Relaxed structures: P-43n Ag3PO4(100) on P63/mmc SrCuAs(10-10)

2 cells of Ag3PO4(100) on 2 of SrCuAs(10-10), with [011] along [1-210]; the film is strained by +0.6% and +0.3% in the plane and −0.5% along its normal. The learned potential PET-MAD placed the film on the substrate, for up to three pairs of terminations. DFT then relaxed up to 6 Å on each side of the interface, with the rest of the substrate held and the rest of the film rigid, and the same atoms of each slab alone.

The interface (48 Ag, 24 As, 24 Cu, 64 O, 16 P and 24 Sr atoms), relaxed in r2SCAN+rVV10:
200
Lattice="8.484 0 0 0 8.5123 0 0 0 60.48" pbc="T T F"
Cu 2.121 6.383 7.332
Cu 6.363 6.383 7.332
As 0 6.378 8.167
As 4.242 6.378 8.167
Sr 2.124 0.025 9.437
Sr 6.366 0.025 9.437
Sr 2.122 4.232 9.435
Sr 6.364 4.232 9.435
As 0.001 2.127 10.561
As 4.243 2.127 10.561
Cu 4.239 6.385 10.605
Cu 8.482 6.385 10.605
Cu 2.122 2.131 11.828
Cu 6.364 2.131 11.828
As 2.119 6.383 11.817
As 6.361 6.383 11.817
Sr 0 0 13.047
Sr 4.242 0 13.047
Sr 0 4.256 13.047
Sr 4.242 4.256 13.047
As 2.121 2.128 14.271
As 6.363 2.128 14.271
Cu 2.121 6.384 14.271
Cu 6.363 6.384 14.271
Cu 0 2.128 15.496
Cu 4.242 2.128 15.496
As 0 6.384 15.496
As 4.242 6.384 15.496
Sr 2.121 0 16.72
Sr 6.363 0 16.72
Sr 2.121 4.256 16.72
Sr 6.363 4.256 16.72
As 0 2.128 17.945
As 4.242 2.128 17.945
Cu 0 6.384 17.945
Cu 4.242 6.384 17.945
Cu 2.121 2.128 19.17
Cu 6.363 2.128 19.17
As 2.121 6.384 19.17
As 6.363 6.384 19.17
Sr 0 0 20.394
Sr 4.242 0 20.394
Sr 0 4.256 20.394
Sr 4.242 4.256 20.394
As 2.121 2.128 21.619
As 6.363 2.128 21.619
Cu 2.121 6.384 21.619
Cu 6.363 6.384 21.619
Cu 0 2.128 22.843
Cu 4.242 2.128 22.843
As 0 6.384 22.843
As 4.242 6.384 22.843
Sr 2.14 0.019 24.078
Sr 6.346 0.028 24.145
Sr 2.116 4.185 24.071
Sr 6.351 4.222 24.106
Cu 8.432 6.285 25.249
As 0.006 2.122 25.332
As 4.25 2.121 25.331
Cu 4.245 6.413 25.29
As 2.109 6.339 26.25
As 6.324 6.327 26.404
Cu 2.137 1.987 26.528
Cu 6.377 2.245 26.541
Sr 0.117 8.269 27.579
Sr 3.957 4.312 27.67
Sr 0.192 4.551 28.111
As 6.232 2.683 28.916
Sr 4.736 8.001 28.936
As 2.174 1.609 28.986
O 7.205 0.121 29.449
O 2.264 4.731 29.366
O 8.446 6.521 29.469
Cu 8.335 1.948 29.724
Cu 4.165 2.427 30.114
Ag 5.79 4.597 30.413
P 7.52 7.392 30.35
O 6.132 6.761 30.522
O 3.53 6.446 30.601
Ag 1.865 8.117 30.666
P 2.724 5.14 30.778
O 3.641 4.03 31.375
Ag 8.247 4.052 31.361
Ag 1.713 2.186 31.556
Ag 6.449 1.944 31.696
O 8.164 7.822 31.653
O 1.541 5.314 31.751
Ag 4.087 0.727 32.009
O 6.515 5.104 32.716
Ag 5.089 6.885 32.768
O 2.47 7.788 33.011
O 2.127 1.723 33.674
O 7.368 2.935 33.661
Ag 7.632 7.42 33.875
P 6.856 4.352 34.032
Ag 1.866 5.511 33.982
Ag 3.828 3.148 34.095
P 2.241 0.242 34.193
Ag 5.718 0.916 34.155
O 7.967 5.106 34.788
O 5.552 4.306 34.891
O 0.947 8.422 34.946
O 3.476 0.144 35.124
Ag 0.311 2.325 35.57
Ag 4.553 6.581 35.57
O 6.679 1.468 36.181
O 2.423 3.187 36.184
O 2.437 5.724 36.181
O 6.665 7.444 36.184
P 6.672 0.201 37.072
Ag 3.498 1.275 37.057
Ag 5.613 3.39 37.06
P 2.43 4.457 37.072
Ag 7.74 5.531 37.057
Ag 1.371 7.646 37.06
O 5.402 0.205 37.961
O 7.939 0.197 37.963
O 1.161 4.461 37.961
O 3.697 4.454 37.963
Ag 0.314 2.327 38.549
Ag 4.556 6.584 38.549
O 6.668 3.188 39.148
O 2.426 7.444 39.148
O 2.441 1.469 39.152
O 6.683 5.725 39.152
P 2.434 0.199 40.038
Ag 5.62 1.265 40.045
P 6.676 4.455 40.038
Ag 1.378 5.522 40.045
Ag 3.496 3.382 40.052
Ag 7.738 7.639 40.052
O 1.165 0.21 40.929
O 3.701 0.184 40.929
O 7.943 4.441 40.929
O 5.407 4.466 40.929
Ag 0.311 2.325 41.521
Ag 4.553 6.581 41.521
O 6.679 1.468 42.132
O 2.423 3.187 42.135
O 2.437 5.724 42.132
O 6.665 7.444 42.135
P 6.672 0.201 43.023
Ag 3.498 1.275 43.008
Ag 5.613 3.39 43.012
P 2.43 4.457 43.023
Ag 7.74 5.531 43.008
Ag 1.371 7.646 43.012
O 5.402 0.205 43.912
O 7.939 0.197 43.914
O 1.161 4.461 43.912
O 3.697 4.454 43.914
Ag 0.314 2.327 44.5
Ag 4.556 6.584 44.5
O 2.441 1.469 45.103
O 6.668 3.188 45.099
O 6.683 5.725 45.103
O 2.426 7.444 45.099
P 2.434 0.199 45.989
Ag 5.62 1.265 45.996
Ag 3.496 3.382 46.003
P 6.676 4.455 45.989
Ag 1.378 5.522 45.996
Ag 7.738 7.639 46.003
O 1.165 0.21 46.88
O 3.701 0.184 46.88
O 7.943 4.441 46.88
O 5.407 4.466 46.88
Ag 0.311 2.325 47.472
Ag 4.553 6.581 47.472
O 6.638 1.427 48.077
O 2.463 3.239 48.086
O 2.389 5.778 48.088
O 6.709 7.401 48.097
P 6.671 0.167 48.976
Ag 3.518 1.285 48.967
Ag 5.66 3.456 48.977
P 2.436 4.507 48.976
Ag 7.719 5.546 49.067
Ag 1.455 7.694 49.074
O 5.413 0.134 49.875
O 7.947 0.216 49.859
O 1.163 4.462 49.866
O 3.696 4.549 49.869
Ag 0.311 2.34 50.235
Ag 4.557 6.596 50.603
O 2.432 1.477 51.04
O 6.68 3.212 51.039
O 6.76 5.767 51.316
O 2.36 7.433 51.311
Ag 5.547 1.365 51.952
Ag 3.57 3.32 51.951
Ag 1.233 5.536 51.985
Ag 7.894 7.651 51.983
P 2.463 0.289 52.075
P 6.65 4.4 52.078
O 1.137 0.394 52.929
O 3.743 0.387 52.883
O 5.367 4.304 52.882
O 7.974 4.284 52.931
Ag 0.313 2.339 53.044

The strained slab of P-43n Ag3PO4(100) alone (48 Ag, 64 O and 16 P atoms), relaxed in r2SCAN+rVV10:
128
Lattice="8.484 0 0 0 8.5123 0 0 0 38.4" pbc="T T F"
Ag 4.921 6.482 7.686
O 2.978 3.122 7.815
O 6.844 7.381 7.79
O 6.92 1.467 7.919
O 2.953 5.713 7.854
P 6.909 0.162 8.69
P 2.806 4.372 8.662
Ag 8.059 5.617 8.704
Ag 3.929 1.366 8.786
Ag 5.9 3.317 8.781
Ag 1.665 7.452 8.796
O 1.407 4.433 9.357
O 5.651 0.125 9.635
O 8.214 8.511 9.555
O 3.951 4.378 9.753
Ag 0.617 2.28 10.217
Ag 4.887 6.527 10.475
O 2.62 1.305 10.801
O 6.959 5.571 10.807
O 7.01 3.037 10.906
O 2.729 7.287 10.913
P 2.676 0.09 11.749
Ag 3.485 3.521 11.747
P 6.991 4.343 11.748
Ag 1.423 5.632 11.682
Ag 7.76 7.805 11.7
Ag 5.65 1.421 11.769
O 3.97 0.148 12.611
O 8.29 4.393 12.605
O 1.428 0.067 12.657
O 5.747 4.347 12.661
Ag 0.643 2.232 13.234
Ag 4.886 6.488 13.234
O 7.011 1.374 13.845
O 2.755 3.094 13.848
O 2.769 5.63 13.845
O 6.997 7.35 13.848
P 7.004 0.107 14.736
Ag 3.83 1.181 14.721
Ag 5.945 3.296 14.725
P 2.762 4.363 14.736
Ag 8.072 5.438 14.721
Ag 1.703 7.553 14.725
O 5.735 0.111 15.625
O 8.271 0.104 15.628
O 1.493 4.367 15.625
O 4.029 4.36 15.628
Ag 0.646 2.234 16.213
Ag 4.888 6.49 16.213
O 2.773 1.375 16.816
O 7 3.094 16.812
O 7.015 5.632 16.816
O 2.759 7.351 16.812
P 2.766 0.105 17.703
Ag 5.952 1.172 17.709
Ag 3.828 3.289 17.716
P 7.008 4.362 17.703
Ag 1.71 5.428 17.709
Ag 8.07 7.545 17.716
O 1.498 0.116 18.594
O 4.033 0.091 18.594
O 8.275 4.347 18.594
O 5.74 4.372 18.594
Ag 0.643 2.232 19.186
Ag 4.886 6.488 19.186
O 7.011 1.374 19.797
O 2.755 3.094 19.799
O 2.769 5.63 19.797
O 6.997 7.35 19.799
P 7.004 0.107 20.688
Ag 3.83 1.181 20.672
Ag 5.945 3.296 20.676
P 2.762 4.363 20.688
Ag 8.072 5.438 20.672
Ag 1.703 7.553 20.676
O 5.735 0.111 21.576
O 8.271 0.104 21.579
O 1.493 4.367 21.576
O 4.029 4.36 21.579
Ag 0.646 2.234 22.164
Ag 4.888 6.49 22.164
O 2.773 1.375 22.767
O 7 3.094 22.763
O 7.015 5.632 22.767
O 2.759 7.351 22.763
P 2.766 0.105 23.654
Ag 5.952 1.172 23.661
Ag 3.828 3.289 23.668
P 7.008 4.362 23.654
Ag 1.71 5.428 23.661
Ag 8.07 7.545 23.668
O 1.498 0.116 24.545
O 4.033 0.091 24.545
O 8.275 4.347 24.545
O 5.74 4.372 24.545
Ag 0.643 2.232 25.137
Ag 4.886 6.488 25.137
O 6.971 1.334 25.741
O 2.795 3.146 25.75
O 2.721 5.684 25.752
O 7.041 7.307 25.761
P 7.003 0.073 26.64
Ag 3.85 1.191 26.632
Ag 5.992 3.362 26.641
P 2.768 4.414 26.641
Ag 8.052 5.453 26.731
Ag 1.787 7.6 26.739
O 5.745 0.04 27.539
O 8.279 0.122 27.524
O 1.495 4.369 27.531
O 4.029 4.455 27.533
Ag 0.643 2.246 27.9
Ag 4.889 6.503 28.267
O 2.765 1.383 28.704
O 7.012 3.118 28.704
O 7.092 5.674 28.98
O 2.692 7.339 28.976
Ag 5.879 1.272 29.617
Ag 3.902 3.226 29.615
Ag 1.565 5.442 29.649
Ag 8.226 7.558 29.648
P 2.795 0.195 29.74
P 6.982 4.306 29.743
O 4.075 0.293 30.548
O 5.699 4.21 30.547
O 1.47 0.3 30.593
O 8.306 4.19 30.596
Ag 0.645 2.245 30.709
